Relaxed structures from a DFT study of Sb on Ga's site at the extrinsic stacking fault on (0001) in GaN (P63mc)

They can include metastable forms and reference structures, such as a clean host or a free molecule. Learned potentials proposed many of the starting structures, and made any amorphous part.

A guest at one site (Ga131N132Sb), relaxed in r2SCAN:
264
Lattice="9.551 -5.5143 0 0 11.0286 0 0 0 28.5262" pbc="T T T"
N 4.776 -2.757 1.939
N 7.96 -2.758 1.939
N 0 0 1.941
N 3.184 0 1.941
N 6.367 0 1.939
N 1.592 2.757 1.941
N 4.775 2.757 1.939
N 7.959 2.757 1.939
N 0.001 5.514 1.939
N 3.184 5.514 1.939
N 6.368 5.514 1.939
N 1.592 8.272 1.939
Ga 6.368 -3.676 2.575
Ga 1.592 -0.919 2.578
Ga 4.776 -0.919 2.577
Ga 7.96 -0.92 2.575
Ga 0 1.838 2.578
Ga 3.184 1.838 2.578
Ga 6.367 1.838 2.575
Ga 1.592 4.596 2.577
Ga 4.776 4.595 2.575
Ga 7.959 4.595 2.577
Ga 0 7.353 2.575
Ga 3.184 7.353 2.575
N 6.368 -3.676 4.523
N 1.592 -0.92 4.528
N 4.777 -0.92 4.527
N 7.96 -0.92 4.523
N 0 1.838 4.528
N 3.184 1.838 4.528
N 6.367 1.838 4.523
N 1.592 4.597 4.527
N 4.775 4.594 4.523
N 7.958 4.594 4.527
N 0.001 7.353 4.523
N 3.184 7.353 4.523
Ga 7.957 -2.756 5.163
Ga 3.185 -0.001 5.163
Ga 6.371 0.001 5.161
Ga 9.549 0.002 5.161
Ga 1.592 2.758 5.163
Ga 4.778 2.758 5.163
Ga 7.959 2.754 5.161
Ga 3.186 5.516 5.161
Ga 6.364 5.515 5.161
Ga 9.55 5.513 5.163
Ga 1.592 8.269 5.163
Ga 4.776 8.268 5.161
N 7.956 -2.755 7.114
N 3.188 -0.003 7.114
N 6.375 0.001 7.109
N 9.546 0.005 7.109
N 7.957 2.75 7.109
N 1.592 2.762 7.114
N 4.779 2.759 7.114
N 3.189 5.519 7.109
N 6.36 5.516 7.109
N 9.547 5.512 7.114
N 1.592 8.267 7.114
N 4.778 8.264 7.109
Ga 9.548 -3.674 7.742
Ga 4.79 -0.927 7.735
Ga 3.188 1.84 7.742
Ga 1.592 4.611 7.735
Ga 7.945 4.587 7.735
Ga 1.592 10.105 7.742
Ga 7.962 -0.918 7.757
Ga 6.367 1.835 7.757
Ga 9.549 1.84 7.757
Ga 4.773 4.596 7.757
Ga 6.368 7.349 7.757
Ga 3.186 7.354 7.757
N 1.592 -0.92 9.695
N 4.805 -0.936 9.676
N 7.968 -0.921 9.711
N -0.001 1.838 9.695
N 3.185 1.838 9.695
N 6.362 1.831 9.711
N 9.548 1.846 9.711
N 1.592 4.629 9.676
N 4.767 4.594 9.711
N 7.93 4.578 9.676
N 6.373 7.345 9.711
N 3.187 7.36 9.711
Ga 3.214 -0.017 10.278
Ga 1.592 2.791 10.278
Ga 9.521 5.497 10.278
Ga 4.784 -2.76 10.35
Ga 7.962 -2.759 10.35
Ga 6.374 -0.006 10.35
Ga 4.773 2.755 10.35
Ga 7.951 2.754 10.35
Ga 0.002 5.523 10.35
Ga 3.182 5.523 10.35
Ga 6.361 5.508 10.35
Ga 1.592 8.274 10.35
N 3.328 -0.083 12.213
N 1.592 2.922 12.213
N 9.406 5.43 12.212
N 7.961 -2.758 12.309
N 6.392 -0.009 12.308
N 9.547 0.025 12.308
N 7.939 2.74 12.308
N 4.774 2.756 12.309
N 3.188 5.54 12.308
N 6.343 5.505 12.308
N 1.592 8.274 12.309
N 4.795 8.255 12.308
Ga 6.369 -1.839 12.958
Ga 9.526 -1.799 12.956
Sb 1.591 0.918 13.012
Ga 4.823 0.921 12.956
Ga 7.959 0.919 12.961
Ga 9.53 3.634 12.956
Ga 3.21 3.716 12.956
Ga 6.366 3.675 12.958
Ga 1.592 6.435 12.958
Ga 4.776 6.433 12.961
Ga 7.912 6.436 12.956
Ga 3.205 9.148 12.956
N 7.96 -4.591 14.916
N 6.364 -1.836 14.914
N 9.548 -1.841 14.916
N 4.775 0.924 14.916
N 7.96 0.919 14.917
N 3.188 3.673 14.916
N 6.371 3.678 14.914
N 1.592 6.43 14.914
N 4.776 6.433 14.917
N 0.005 9.189 14.916
N 3.18 9.189 14.916
N 1.593 0.92 15.275
Ga 6.363 -3.672 15.565
Ga 9.519 -3.657 15.643
Ga 4.772 -0.917 15.563
Ga 7.954 -0.917 15.565
Ga 6.372 1.842 15.565
Ga 3.217 1.857 15.643
Ga 1.592 4.591 15.563
Ga 4.782 4.598 15.565
Ga 7.963 4.597 15.563
Ga 0.001 7.347 15.565
Ga 3.183 7.347 15.565
Ga 1.592 10.072 15.643
N 6.362 -3.671 17.518
N 4.771 -0.916 17.516
N 7.952 -0.917 17.518
N 6.374 1.844 17.518
N 1.592 4.59 17.516
N 4.784 4.598 17.518
N 7.964 4.598 17.516
N 0.002 7.344 17.518
N 3.182 7.344 17.518
N 9.521 -3.658 17.585
N 3.215 1.856 17.585
N 1.592 10.074 17.585
Ga 7.937 -2.744 18.193
Ga 0.002 0.001 18.18
Ga 3.183 0.001 18.18
Ga 6.363 0.006 18.162
Ga 9.549 -0.007 18.162
Ga 1.592 2.755 18.18
Ga 4.799 2.77 18.193
Ga 7.967 2.758 18.162
Ga 3.187 5.507 18.162
Ga 6.372 5.52 18.162
Ga 1.592 8.245 18.193
Ga 4.768 8.272 18.162
N 7.949 -2.751 20.136
N 3.185 -0.001 20.128
N 6.366 0.003 20.114
N 9.55 -0.003 20.114
N 1.592 2.759 20.128
N 4.787 2.763 20.136
N 7.963 2.757 20.114
N 3.186 5.511 20.114
N 6.37 5.517 20.114
N 1.592 8.259 20.136
N 4.773 8.272 20.114
N -0.001 11.028 20.128
Ga 9.548 -3.674 20.758
Ga 4.777 -0.919 20.758
Ga 7.956 -0.914 20.762
Ga 3.188 1.84 20.758
Ga 6.374 1.839 20.762
Ga 9.549 1.833 20.762
Ga 1.592 4.596 20.758
Ga 4.779 4.6 20.762
Ga 7.959 4.595 20.758
Ga 3.187 7.347 20.762
Ga 6.362 7.353 20.762
Ga 1.592 10.105 20.758
N 1.592 -0.92 22.708
N 4.778 -0.92 22.707
N 7.959 -0.917 22.71
N -0.001 1.839 22.708
N 3.185 1.839 22.708
N 6.37 1.837 22.71
N 9.55 1.837 22.71
N 1.592 4.597 22.707
N 4.776 4.598 22.71
N 7.958 4.594 22.707
N 3.186 7.351 22.71
N 6.366 7.352 22.71
Ga 4.776 -2.757 23.348
Ga 7.959 -2.757 23.344
Ga 0 0 23.343
Ga 3.184 0 23.343
Ga 6.367 0 23.348
Ga 1.592 2.757 23.343
Ga 4.777 2.758 23.344
Ga 7.96 2.757 23.348
Ga 0 5.514 23.348
Ga 3.184 5.514 23.348
Ga 6.368 5.514 23.348
Ga 1.592 8.27 23.344
N 4.776 -2.757 25.296
N 7.959 -2.757 25.293
N 0 0 25.293
N 3.184 0 25.293
N 6.367 0 25.296
N 1.592 2.757 25.293
N 4.776 2.757 25.293
N 7.96 2.757 25.296
N 0 5.514 25.296
N 3.184 5.514 25.296
N 6.368 5.514 25.296
N 1.592 8.271 25.293
Ga 6.368 -3.676 25.932
Ga 1.592 -0.919 25.93
Ga 4.775 -0.919 25.932
Ga 7.959 -0.919 25.932
Ga 0 1.838 25.93
Ga 3.184 1.838 25.93
Ga 6.368 1.838 25.932
Ga 1.592 4.594 25.932
Ga 4.776 4.595 25.932
Ga 7.96 4.596 25.932
Ga 0.001 7.352 25.932
Ga 3.184 7.352 25.932
N 6.368 -3.676 27.88
N 1.592 -0.919 27.879
N 4.775 -0.919 27.881
N 7.959 -0.919 27.88
N 0.001 1.838 27.879
N 3.184 1.838 27.879
N 6.368 1.838 27.88
N 1.592 4.595 27.88
N 4.776 4.595 27.88
N 7.96 4.595 27.881
N 0 7.352 27.88
N 3.184 7.352 27.88
Ga 4.776 -2.757 28.517
Ga 7.96 -2.758 28.517
Ga 0.001 0 28.518
Ga 3.184 0 28.518
Ga 6.367 0 28.517
Ga 1.592 2.757 28.518
Ga 4.775 2.757 28.517
Ga 7.959 2.757 28.517
Ga 0 5.514 28.517
Ga 3.184 5.514 28.517
Ga 6.368 5.514 28.517
Ga 1.592 8.272 28.517

A guest at one site (Ga131N132Sb), relaxed in r2SCAN:
264
Lattice="9.551 -5.5143 0 0 11.0286 0 0 0 28.5262" pbc="T T T"
N 7.958 -2.765 1.938
N 3.182 -0.008 1.941
N 6.366 -0.009 1.939
N 1.59 2.75 1.941
N 4.773 2.75 1.938
N 7.958 2.749 1.94
N -0.001 5.507 1.939
N 3.181 5.507 1.939
N 6.365 5.506 1.939
N 9.549 5.506 1.941
N 1.59 8.264 1.94
N 4.773 8.263 1.94
Ga 9.549 -3.684 2.578
Ga 4.774 -0.928 2.578
Ga 7.959 -0.927 2.576
Ga 3.182 1.83 2.578
Ga 6.365 1.83 2.574
Ga 1.59 4.588 2.578
Ga 4.772 4.587 2.576
Ga 7.957 4.587 2.578
Ga -0.001 7.343 2.578
Ga 3.181 7.343 2.578
Ga 6.366 7.344 2.574
Ga 1.59 10.101 2.579
N 9.549 -3.689 4.528
N 4.775 -0.934 4.528
N 7.961 -0.932 4.525
N 3.183 1.825 4.528
N 6.364 1.825 4.521
N 1.59 4.583 4.528
N 4.77 4.583 4.525
N 7.956 4.58 4.528
N 0 7.337 4.527
N 3.18 7.337 4.527
N 6.367 7.339 4.521
N 1.59 10.095 4.53
Ga 7.955 -2.77 5.163
Ga 3.183 -0.014 5.165
Ga 6.37 -0.012 5.159
Ga 1.59 2.745 5.162
Ga 4.776 2.745 5.163
Ga 7.958 2.738 5.16
Ga 0 5.5 5.171
Ga 3.18 5.5 5.171
Ga 6.361 5.502 5.159
Ga 9.548 5.5 5.165
Ga 1.59 8.256 5.168
Ga 4.773 8.252 5.16
N 7.953 -2.773 7.113
N 3.187 -0.019 7.116
N 6.375 -0.016 7.105
N 1.59 2.741 7.111
N 4.778 2.742 7.113
N 7.958 2.726 7.106
N 0.003 5.494 7.123
N 3.177 5.494 7.123
N 6.356 5.498 7.105
N 9.544 5.495 7.116
N 4.774 8.24 7.106
N 1.59 8.251 7.12
Ga 9.546 -3.688 7.742
Ga 4.792 -0.95 7.727
Ga 3.185 1.826 7.742
Ga 7.939 4.564 7.727
Ga 1.59 10.09 7.748
Ga 7.96 -0.936 7.759
Ga 6.365 1.816 7.757
Ga 9.549 1.818 7.762
Ga 1.59 4.572 7.768
Ga 4.771 4.578 7.759
Ga 3.182 7.332 7.762
Ga 6.366 7.331 7.757
N 9.544 -3.689 9.692
N 4.814 -0.967 9.662
N 7.967 -0.938 9.71
N 3.187 1.826 9.692
N 6.36 1.81 9.71
N 9.55 1.816 9.716
N 7.917 4.547 9.662
N 1.59 4.556 9.729
N 4.764 4.576 9.71
N 3.181 7.33 9.716
N 6.371 7.325 9.71
N 1.59 10.1 9.705
Ga 3.236 -0.028 10.26
Ga 1.59 2.709 10.345
Ga 9.495 5.487 10.26
Ga 7.956 -2.774 10.35
Ga 6.374 -0.026 10.35
Ga 4.775 2.74 10.35
Ga 7.951 2.731 10.351
Ga 0.003 5.49 10.359
Ga 3.177 5.49 10.359
Ga 6.357 5.488 10.35
Ga 4.78 8.245 10.351
Ga 1.59 8.258 10.351
N 3.425 -0.047 12.165
N 9.306 5.468 12.165
N 7.947 -2.756 12.307
N 6.424 -0.015 12.306
N 1.59 2.658 12.344
N 7.951 2.729 12.309
N 4.784 2.759 12.307
N 0.021 5.48 12.316
N 3.159 5.48 12.316
N 6.307 5.499 12.306
N 4.78 8.243 12.309
N 1.59 8.265 12.304
Ga 4.869 0.934 12.946
Ga 9.532 3.665 12.948
Ga 7.862 6.448 12.946
Ga 3.199 9.18 12.948
Ga 9.536 -1.865 12.976
Ga 6.359 -1.839 12.957
Ga 7.99 0.901 12.96
Ga 3.195 3.65 12.976
Ga 6.372 3.675 12.957
Ga 1.59 6.427 12.959
Ga 4.741 6.415 12.96
Sb 1.59 0.643 13.06
N 7.955 -4.568 14.911
N 3.187 -1.814 14.916
N 6.362 -1.817 14.912
N 9.538 -1.808 14.924
N 4.776 0.947 14.911
N 7.962 0.94 14.915
N 3.193 3.706 14.924
N 6.369 3.697 14.912
N 9.544 3.7 14.916
N 1.59 6.453 14.914
N 4.769 6.454 14.915
N 1.59 1.044 15.205
Ga 6.356 -3.651 15.562
Ga 9.501 -3.61 15.644
Ga 1.59 -0.895 15.586
Ga 4.773 -0.895 15.561
Ga 7.946 -0.89 15.564
Ga 3.23 1.905 15.644
Ga 6.375 1.863 15.562
Ga 1.59 4.616 15.563
Ga 4.785 4.624 15.563
Ga 7.958 4.62 15.561
Ga 0 7.375 15.562
Ga 3.18 7.375 15.562
N 6.359 -3.652 17.516
N 1.59 -0.91 17.541
N 4.772 -0.895 17.516
N 7.95 -0.896 17.518
N 6.372 1.863 17.516
N 1.59 4.61 17.515
N 4.781 4.618 17.518
N 7.959 4.619 17.516
N 0.001 7.368 17.516
N 3.179 7.368 17.516
N 9.517 -3.641 17.582
N 3.214 1.873 17.582
Ga 9.548 -5.494 18.173
Ga 4.766 -2.736 18.159
Ga 7.933 -2.724 18.191
Ga 3.183 0.02 18.173
Ga 6.362 0.026 18.162
Ga 9.548 0.016 18.16
Ga 1.59 2.775 18.174
Ga 4.798 2.79 18.191
Ga 7.965 2.779 18.159
Ga 3.184 5.53 18.16
Ga 6.369 5.54 18.162
Ga 1.59 8.284 18.17
N 9.549 -5.5 20.122
N 4.771 -2.741 20.111
N 7.947 -2.735 20.134
N 3.182 0.014 20.122
N 6.364 0.019 20.113
N 9.548 0.014 20.111
N 1.59 2.774 20.123
N 4.784 2.779 20.134
N 7.96 2.774 20.111
N 3.183 5.528 20.111
N 6.367 5.533 20.113
N 1.59 8.283 20.118
Ga 6.359 -3.66 20.76
Ga 9.546 -3.659 20.754
Ga 1.59 -0.906 20.756
Ga 4.774 -0.904 20.755
Ga 7.955 -0.898 20.76
Ga 3.185 1.855 20.754
Ga 6.372 1.854 20.76
Ga 9.549 1.852 20.753
Ga 1.59 4.611 20.754
Ga 4.776 4.616 20.76
Ga 7.957 4.61 20.755
Ga 3.182 7.366 20.753
N 6.363 -3.666 22.708
N 9.548 -3.666 22.705
N 1.59 -0.909 22.705
N 4.775 -0.909 22.704
N 7.957 -0.906 22.707
N 3.183 1.849 22.705
N 6.368 1.848 22.708
N 9.549 1.848 22.703
N 1.59 4.607 22.704
N 4.774 4.608 22.707
N 7.956 4.605 22.704
N 3.182 7.362 22.703
Ga 9.549 -5.504 23.341
Ga 4.772 -2.747 23.344
Ga 7.957 -2.747 23.342
Ga 3.182 0.01 23.341
Ga 6.365 0.01 23.345
Ga 9.55 0.011 23.344
Ga 1.59 2.767 23.34
Ga 4.774 2.768 23.342
Ga 7.959 2.767 23.344
Ga 3.181 5.525 23.344
Ga 6.366 5.524 23.345
Ga 1.59 8.281 23.341
N 9.549 -5.51 25.291
N 4.773 -2.753 25.293
N 7.957 -2.753 25.292
N 3.182 0.004 25.291
N 6.365 0.004 25.294
N 9.549 0.005 25.292
N 1.59 2.762 25.29
N 4.774 2.762 25.292
N 7.958 2.762 25.293
N 3.182 5.519 25.292
N 6.366 5.519 25.294
N 1.59 8.276 25.291
Ga 6.366 -3.672 25.93
Ga 9.549 -3.672 25.929
Ga 1.59 -0.915 25.929
Ga 4.773 -0.915 25.93
Ga 7.958 -0.915 25.93
Ga 3.182 1.842 25.929
Ga 6.366 1.842 25.93
Ga 9.55 1.842 25.93
Ga 1.59 4.599 25.929
Ga 4.774 4.599 25.93
Ga 7.958 4.599 25.93
Ga 3.181 7.356 25.93
N 9.55 -3.678 27.878
N 4.773 -0.921 27.88
N 7.958 -0.921 27.879
N 3.182 1.836 27.878
N 6.366 1.837 27.879
N 9.55 1.837 27.879
N 1.59 4.593 27.879
N 4.774 4.594 27.879
N 7.958 4.594 27.88
N 3.181 7.351 27.879
N 6.365 7.351 27.879
N 1.59 10.108 27.879
Ga 7.958 -2.759 28.516
Ga 3.182 -0.002 28.517
Ga 6.366 -0.003 28.516
Ga 9.55 -0.002 28.516
Ga 1.59 2.755 28.517
Ga 4.773 2.755 28.516
Ga 7.958 2.755 28.517
Ga 3.181 5.512 28.516
Ga 6.365 5.512 28.516
Ga 9.55 5.512 28.517
Ga 1.59 8.27 28.517
Ga 4.773 8.269 28.517

A guest at one site (Ga131N132Sb), relaxed in r2SCAN:
264
Lattice="9.551 -5.5143 0 0 11.0286 0 0 0 28.5262" pbc="T T T"
N 4.782 -2.753 1.941
N 7.965 -2.754 1.94
N 0.006 0.004 1.942
N 3.189 0.005 1.943
N 6.373 0.006 1.942
N 1.598 2.762 1.943
N 4.781 2.761 1.942
N 7.964 2.762 1.94
N 0.006 5.519 1.941
N 3.19 5.518 1.942
N 6.373 5.518 1.94
N 1.597 8.277 1.94
Ga 6.374 -3.673 2.578
Ga 1.598 -0.915 2.58
Ga 4.782 -0.914 2.58
Ga 7.966 -0.915 2.576
Ga 0.006 1.843 2.58
Ga 3.19 1.843 2.581
Ga 6.374 1.844 2.58
Ga 1.598 4.6 2.58
Ga 4.783 4.6 2.58
Ga 7.965 4.6 2.58
Ga 0.005 7.359 2.578
Ga 3.189 7.358 2.576
N 6.379 -3.672 4.527
N 1.603 -0.912 4.53
N 4.788 -0.912 4.53
N 7.97 -0.913 4.523
N 0.01 1.846 4.53
N 3.195 1.846 4.532
N 6.379 1.849 4.529
N 1.603 4.605 4.53
N 4.789 4.602 4.529
N 7.969 4.602 4.529
N 0.008 7.363 4.527
N 3.194 7.361 4.523
Ga 4.787 -2.754 5.161
Ga 7.968 -2.748 5.165
Ga 0.01 0.007 5.164
Ga 3.196 0.007 5.167
Ga 6.383 0.011 5.162
Ga 1.603 2.766 5.167
Ga 4.788 2.766 5.17
Ga 7.97 2.767 5.173
Ga 0.008 5.525 5.161
Ga 3.2 5.524 5.162
Ga 6.38 5.52 5.173
Ga 1.603 8.276 5.165
N 4.793 -2.757 7.107
N 7.969 -2.745 7.115
N 0.013 0.009 7.113
N 3.202 0.006 7.118
N 6.393 0.016 7.108
N 1.605 2.772 7.118
N 4.792 2.768 7.122
N 7.973 2.772 7.125
N 0.008 5.532 7.107
N 3.21 5.53 7.108
N 6.386 5.52 7.125
N 1.607 8.276 7.115
Ga 1.603 -0.915 7.744
Ga 4.811 -0.919 7.729
Ga 0.008 1.847 7.744
Ga 1.609 4.627 7.729
Ga 6.383 -3.67 7.761
Ga 7.977 -0.908 7.759
Ga 3.2 1.848 7.75
Ga 6.384 1.848 7.764
Ga 4.792 4.606 7.764
Ga 7.979 4.608 7.77
Ga 0.013 7.364 7.761
Ga 3.201 7.364 7.759
N 6.388 -3.674 9.711
N 1.604 -0.917 9.694
N 4.836 -0.93 9.663
N 7.985 -0.91 9.712
N 0.007 1.85 9.694
N 3.191 1.844 9.707
N 6.385 1.851 9.718
N 4.794 4.606 9.718
N 7.992 4.615 9.731
N 1.612 4.655 9.663
N 0.011 7.371 9.711
N 3.204 7.372 9.712
Ga 0.04 0.025 10.347
Ga 3.234 -0.032 10.261
Ga 1.588 2.819 10.261
Ga 4.801 -2.751 10.352
Ga 7.972 -2.747 10.352
Ga 6.393 0.008 10.353
Ga 4.787 2.765 10.353
Ga 7.977 2.774 10.361
Ga 0.018 5.535 10.352
Ga 3.202 5.534 10.353
Ga 6.39 5.523 10.361
Ga 1.606 8.279 10.352
N 3.345 -0.187 12.167
N 1.51 2.992 12.167
N 7.952 -2.748 12.309
N 6.394 0.009 12.311
N 0.085 0.05 12.346
N 9.534 0.059 12.308
N 4.78 2.761 12.305
N 7.976 2.795 12.317
N 3.204 5.534 12.311
N 6.408 5.512 12.317
N 4.817 8.229 12.308
N 1.595 8.262 12.309
Ga 9.49 -1.762 12.948
Ga 3.218 9.102 12.948
Ga 7.975 -4.57 12.978
Ga 6.364 -1.832 12.958
Ga 4.793 0.91 12.95
Ga 7.958 0.957 12.962
Ga 3.184 3.697 12.95
Ga 6.372 3.68 12.961
Ga 1.595 6.429 12.958
Ga 4.806 6.415 12.962
Ga 0.029 9.193 12.978
Sb 1.83 1.058 13.062
N 6.346 -1.845 14.914
N 9.525 -1.849 14.913
N 4.757 0.903 14.918
N 7.938 0.913 14.917
N 3.16 3.67 14.918
N 6.35 3.667 14.916
N 9.53 3.652 14.926
N 1.574 6.42 14.914
N 4.759 6.42 14.917
N 7.927 6.428 14.926
N 3.16 9.175 14.913
N 1.483 0.857 15.206
Ga 9.468 -3.667 15.646
Ga 4.754 -0.93 15.563
Ga 7.932 -0.922 15.564
Ga 3.162 1.827 15.588
Ga 6.346 1.829 15.564
Ga 9.531 1.815 15.565
Ga 1.57 4.584 15.563
Ga 4.756 4.583 15.564
Ga 7.941 4.586 15.565
Ga 3.166 7.332 15.564
Ga 6.336 7.348 15.565
Ga 1.558 10.035 15.646
N 4.753 -0.929 17.517
N 7.934 -0.925 17.517
N 3.175 1.834 17.543
N 6.351 1.833 17.517
N 9.534 1.821 17.519
N 1.572 4.583 17.517
N 4.762 4.585 17.517
N 7.946 4.589 17.517
N 3.165 7.335 17.517
N 6.343 7.348 17.519
N 9.504 -3.665 17.584
N 1.577 10.065 17.584
Ga 7.918 -2.752 18.193
Ga 3.166 -0.01 18.175
Ga 6.344 -0.004 18.161
Ga 9.529 -0.015 18.164
Ga 1.573 2.748 18.175
Ga 7.945 2.748 18.161
Ga 4.764 2.752 18.172
Ga 3.168 5.498 18.161
Ga 6.352 5.508 18.161
Ga 9.535 5.506 18.176
Ga 1.575 8.234 18.193
Ga 4.75 8.262 18.164
N 7.934 -2.758 20.136
N 3.171 -0.007 20.124
N 6.351 -0.005 20.112
N 9.534 -0.01 20.115
N 7.947 2.75 20.113
N 1.578 2.751 20.124
N 4.765 2.752 20.12
N 3.17 5.504 20.112
N 6.354 5.509 20.113
N 9.536 5.507 20.125
N 1.577 8.252 20.136
N 4.757 8.264 20.115
Ga 9.534 -3.681 20.756
Ga 4.762 -0.926 20.757
Ga 7.941 -0.921 20.762
Ga 3.171 1.832 20.758
Ga 6.355 1.832 20.755
Ga 9.533 1.826 20.761
Ga 1.578 4.589 20.757
Ga 4.763 4.589 20.755
Ga 7.944 4.588 20.756
Ga 3.172 7.34 20.762
Ga 6.347 7.345 20.761
Ga 1.578 10.099 20.756
N 9.541 -3.68 22.706
N 4.767 -0.924 22.706
N 7.949 -0.921 22.71
N 3.174 1.834 22.707
N 6.358 1.833 22.705
N 9.539 1.832 22.709
N 1.582 4.592 22.706
N 4.766 4.591 22.705
N 7.948 4.59 22.706
N 3.176 7.346 22.71
N 6.355 7.347 22.709
N 1.582 10.104 22.706
Ga 7.949 -2.761 23.343
Ga 3.174 -0.005 23.343
Ga 6.357 -0.003 23.346
Ga 9.542 -0.005 23.347
Ga 1.582 2.753 23.343
Ga 4.767 2.753 23.343
Ga 7.949 2.753 23.346
Ga 3.175 5.509 23.346
Ga 6.358 5.509 23.346
Ga 9.542 5.51 23.342
Ga 1.582 8.266 23.343
Ga 4.766 8.267 23.347
N 7.954 -2.759 25.293
N 3.179 -0.002 25.293
N 6.362 -0.001 25.295
N 9.547 -0.002 25.296
N 1.587 2.756 25.293
N 4.771 2.756 25.293
N 7.954 2.756 25.294
N 3.179 5.512 25.295
N 6.363 5.512 25.294
N 9.546 5.513 25.292
N 1.587 8.27 25.293
N 4.771 8.27 25.296
Ga 9.547 -3.678 25.93
Ga 4.771 -0.92 25.932
Ga 7.955 -0.92 25.932
Ga 3.179 1.837 25.931
Ga 6.363 1.837 25.932
Ga 9.547 1.837 25.931
Ga 1.588 4.593 25.932
Ga 4.772 4.593 25.932
Ga 7.955 4.594 25.931
Ga 3.179 7.351 25.932
Ga 6.363 7.351 25.931
Ga 1.588 10.108 25.93
N 6.368 -3.675 27.88
N 1.592 -0.917 27.88
N 4.776 -0.917 27.881
N 7.96 -0.918 27.881
N 0.001 1.839 27.88
N 3.184 1.84 27.88
N 6.368 1.84 27.881
N 1.593 4.596 27.881
N 4.776 4.596 27.881
N 7.96 4.597 27.88
N 0 7.354 27.88
N 3.184 7.354 27.881
Ga 4.777 -2.755 28.518
Ga 7.96 -2.756 28.518
Ga 0.001 0.002 28.519
Ga 3.184 0.002 28.519
Ga 6.368 0.002 28.519
Ga 1.593 2.759 28.519
Ga 4.776 2.759 28.519
Ga 7.96 2.759 28.518
Ga 0.001 5.516 28.518
Ga 3.185 5.516 28.519
Ga 6.369 5.516 28.518
Ga 1.592 8.274 28.518
